Relaxed structures from a DFT study of gaseous Mo(acac); name: (acetylacetonato)molybdenum

They can include metastable forms and fragments. An ion may have rearranged or come apart. Learned potentials proposed many of the starting structures.

The neutral form of Mo(acac) (5 C, 7 H, 1 Mo and 2 O atoms, sextet), relaxed in ωB97X-D3(BJ):
15
pbc="F F F"
Mo 3.13 0.114 -0.129
C -0.501 -0.961 2.34
C 0.327 -0.472 1.175
O 1.581 -0.51 1.326
C -0.331 -0.009 0.007
C 0.303 0.47 -1.14
C -0.515 0.932 -2.318
O 1.575 0.569 -1.32
H -0.224 -2.004 2.559
H -1.58 -0.9 2.151
H -0.249 -0.364 3.23
H -1.42 -0.027 0.002
H -0.232 0.343 -3.204
H -1.595 0.835 -2.143
H -0.271 1.983 -2.534

The cation of Mo(acac) (5 C, 7 H, 1 Mo and 2 O atoms, charge +1, quintet), relaxed in ωB97X-D3(BJ):
15
pbc="F F F"
Mo -1.908 1.767 -1.385
C 1.767 -0.346 -1.832
C 0.525 0.154 -1.166
O -0.214 0.925 -1.909
C 0.213 -0.198 0.155
C -0.914 0.208 0.884
C -1.132 -0.242 2.293
O -1.844 0.987 0.414
H 1.488 -0.895 -2.745
H 2.358 -0.995 -1.175
H 2.376 0.517 -2.146
H 0.917 -0.854 0.666
H -0.322 -0.886 2.653
H -2.089 -0.785 2.35
H -1.221 0.643 2.942

The anion of Mo(acac) (5 C, 7 H, 1 Mo and 2 O atoms, charge -1, quintet), relaxed in ωB97X-D3(BJ):
15
pbc="F F F"
Mo -0.224 1.848 -2.377
C -2.4 0.144 0.958
C -1.224 0.398 0.052
O -1.48 1.239 -0.952
C 0.025 -0.203 0.261
C 1.18 -0.04 -0.515
C 2.473 -0.742 -0.19
O 1.24 0.741 -1.595
H -2.143 -0.553 1.772
H -3.25 -0.281 0.392
H -2.761 1.088 1.41
H 0.107 -0.871 1.125
H 2.377 -1.374 0.707
H 2.797 -1.381 -1.033
H 3.285 -0.012 -0.015
